Relaxed structures: ReSeTe

Films of ReSeTe with (001) faces were cut to different thicknesses. Each has the bulk's composition, and bare surfaces. Indices refer to the conventional cell of the ordered crystal (F-43m). The in-plane lattice was held at the bulk's, and all atoms relaxed.

ReSeTe (F-43m), relaxed in PBEsol:
{"group": "F-43m", "cell": {"a": 10.168}, "sites": [["Re", "16e", 0.0989, 0.0989, 0.0989], ["Se", "16e", 0.1357, 0.1357, 0.8643], ["Te", "16e", 0.1288, 0.1288, 0.3712]]}

ReSeTe (F-43m), relaxed in r2SCAN+rVV10:
{"group": "F-43m", "cell": {"a": 10.23}, "sites": [["Re", "16e", 0.0988, 0.0988, 0.0988], ["Se", "16e", 0.1346, 0.1346, 0.8654], ["Te", "16e", 0.129, 0.129, 0.371]]}

The (001) surface of ReSeTe (F-43m), 5.1 Å film, relaxed in r2SCAN:
12
Lattice="7.2754 0 0 0 7.2754 0 0 0 15.7587" pbc="T T F"
Te 2.108 0 6.249
Te 5.168 0 6.249
Se 1.734 3.638 6.439
Se 5.541 3.638 6.439
Re 3.638 2.196 6.936
Re 3.638 5.079 6.936
Re 2.196 3.638 8.823
Re 5.079 3.638 8.823
Se 3.638 1.734 9.32
Se 3.638 5.541 9.32
Te 0 2.108 9.51
Te 0 5.168 9.51

The (001) surface of ReSeTe (F-43m), 5.1 Å film, relaxed in PBEsol:
12
Lattice="7.1902 0 0 0 7.1902 0 0 0 15.7587" pbc="T T F"
Te 2.051 0 6.377
Te 5.139 0 6.377
Se 1.694 3.595 6.428
Se 5.497 3.595 6.428
Re 3.595 2.166 6.95
Re 3.595 5.025 6.95
Re 2.166 3.595 8.809
Re 5.025 3.595 8.809
Se 3.595 1.694 9.331
Se 3.595 5.497 9.331
Te 0 2.051 9.382
Te 0 5.139 9.382

The (001) surface of ReSeTe (F-43m), 10.2 Å film, relaxed in r2SCAN:
24
Lattice="7.2754 0 0 0 7.2754 0 0 0 20.8428" pbc="T T F"
Te 2.088 0 6.308
Te 5.187 0 6.308
Se 1.747 3.638 6.423
Se 5.529 3.638 6.423
Re 3.638 2.196 6.966
Re 3.638 5.08 6.966
Re 2.189 3.638 8.892
Re 5.087 3.638 8.892
Te 0 1.894 9.149
Te 0 5.381 9.149
Se 3.638 1.704 9.296
Se 3.638 5.572 9.296
Se 1.934 0 11.547
Se 5.342 0 11.547
Te 1.743 3.638 11.694
Te 5.532 3.638 11.694
Re 0 1.449 11.951
Re 0 5.826 11.951
Re 1.442 0 13.877
Re 5.834 0 13.877
Se 0 1.891 14.42
Se 0 5.384 14.42
Te 3.638 1.55 14.535
Te 3.638 5.726 14.535

The (001) surface of ReSeTe (F-43m), 10.2 Å film, relaxed in PBEsol:
24
Lattice="7.1902 0 0 0 7.1902 0 0 0 20.8428" pbc="T T F"
Te 2.049 0 6.348
Te 5.141 0 6.348
Se 1.699 3.595 6.459
Se 5.491 3.595 6.459
Re 3.595 2.166 6.998
Re 3.595 5.024 6.998
Re 2.163 3.595 8.916
Re 5.027 3.595 8.916
Te 0 1.862 9.156
Te 0 5.328 9.156
Se 3.595 1.652 9.327
Se 3.595 5.538 9.327
Se 1.943 0 11.516
Se 5.248 0 11.516
Te 1.733 3.595 11.687
Te 5.457 3.595 11.687
Re 0 1.432 11.926
Re 0 5.758 11.926
Re 1.429 0 13.845
Re 5.761 0 13.845
Se 0 1.896 14.384
Se 0 5.294 14.384
Te 3.595 1.546 14.495
Te 3.595 5.644 14.495

The (001) surface of ReSeTe (F-43m), 15.3 Å film, relaxed in r2SCAN:
36
Lattice="7.2754 0 0 0 7.2754 0 0 0 25.927" pbc="T T F"
Te 2.075 0 6.244
Te 5.201 0 6.244
Se 1.738 3.638 6.395
Se 5.538 3.638 6.395
Re 3.638 2.197 6.912
Re 3.638 5.079 6.912
Re 2.188 3.638 8.857
Re 5.087 3.638 8.857
Te 0 1.883 9.146
Te 0 5.392 9.146
Se 3.638 1.701 9.242
Se 3.638 5.575 9.242
Se 1.941 0 11.577
Se 5.334 0 11.577
Te 1.741 3.638 11.647
Te 5.534 3.638 11.647
Re 0 1.434 11.957
Re 0 5.841 11.957
Re 1.434 0 13.97
Re 5.841 0 13.97
Te 3.638 1.741 14.28
Se 0 1.941 14.35
Se 0 5.334 14.35
Te 3.638 5.534 14.28
Se 1.701 3.638 16.685
Se 5.575 3.638 16.685
Te 1.883 0 16.781
Te 5.392 0 16.781
Re 3.638 2.188 17.07
Re 3.638 5.087 17.07
Re 2.197 3.638 19.015
Re 5.079 3.638 19.015
Se 3.638 1.738 19.532
Se 3.638 5.538 19.532
Te 0 2.075 19.683
Te 0 5.201 19.683

The (001) surface of ReSeTe (F-43m), 15.3 Å film, relaxed in PBEsol:
36
Lattice="7.1902 0 0 0 7.1902 0 0 0 25.927" pbc="T T F"
Te 2.032 0 6.321
Te 5.158 0 6.321
Se 1.691 3.595 6.459
Se 5.5 3.595 6.459
Re 3.595 2.167 6.974
Re 3.595 5.024 6.974
Re 2.162 3.595 8.911
Re 5.029 3.595 8.911
Te 0 1.85 9.187
Te 0 5.34 9.187
Se 3.595 1.65 9.301
Se 3.595 5.54 9.301
Se 1.945 0 11.57
Se 5.245 0 11.57
Te 1.733 3.595 11.674
Te 5.457 3.595 11.674
Re 0 1.422 11.969
Re 0 5.768 11.969
Re 1.422 0 13.958
Re 5.768 0 13.958
Te 3.595 1.733 14.253
Te 3.595 5.457 14.253
Se 0 1.945 14.357
Se 0 5.245 14.357
Se 1.65 3.595 16.626
Se 5.54 3.595 16.626
Te 1.85 0 16.74
Te 5.34 0 16.74
Re 3.595 2.162 17.016
Re 3.595 5.029 17.016
Re 2.167 3.595 18.953
Re 5.024 3.595 18.953
Se 3.595 1.691 19.468
Se 3.595 5.5 19.468
Te 0 2.032 19.606
Te 0 5.158 19.606

The (001) surface of ReSeTe (F-43m), 15.3 Å film, relaxed in r2SCAN+rVV10:
36
Lattice="7.2341 0 0 0 7.2341 0 0 0 25.927" pbc="T T F"
Te 2.047 0 6.277
Te 5.187 0 6.277
Se 1.716 3.617 6.419
Se 5.518 3.617 6.419
Re 3.617 2.182 6.938
Re 3.617 5.052 6.938
Re 2.175 3.617 8.878
Re 5.059 3.617 8.878
Te 0 1.862 9.161
Te 0 5.372 9.161
Se 3.617 1.677 9.265
Se 3.617 5.557 9.265
Se 1.943 0 11.576
Se 5.291 0 11.576
Te 1.742 3.617 11.658
Te 5.492 3.617 11.658
Re 0 1.428 11.962
Re 0 5.806 11.962
Re 1.428 0 13.965
Re 5.806 0 13.965
Te 3.617 1.742 14.269
Te 3.617 5.492 14.269
Se 0 1.943 14.351
Se 0 5.291 14.351
Se 1.677 3.617 16.662
Se 5.557 3.617 16.662
Te 1.862 0 16.766
Te 5.372 0 16.766
Re 3.617 2.175 17.049
Re 3.617 5.059 17.049
Re 2.182 3.617 18.989
Re 5.052 3.617 18.989
Se 3.617 1.716 19.508
Se 3.617 5.518 19.508
Te 0 2.047 19.65
Te 0 5.187 19.65
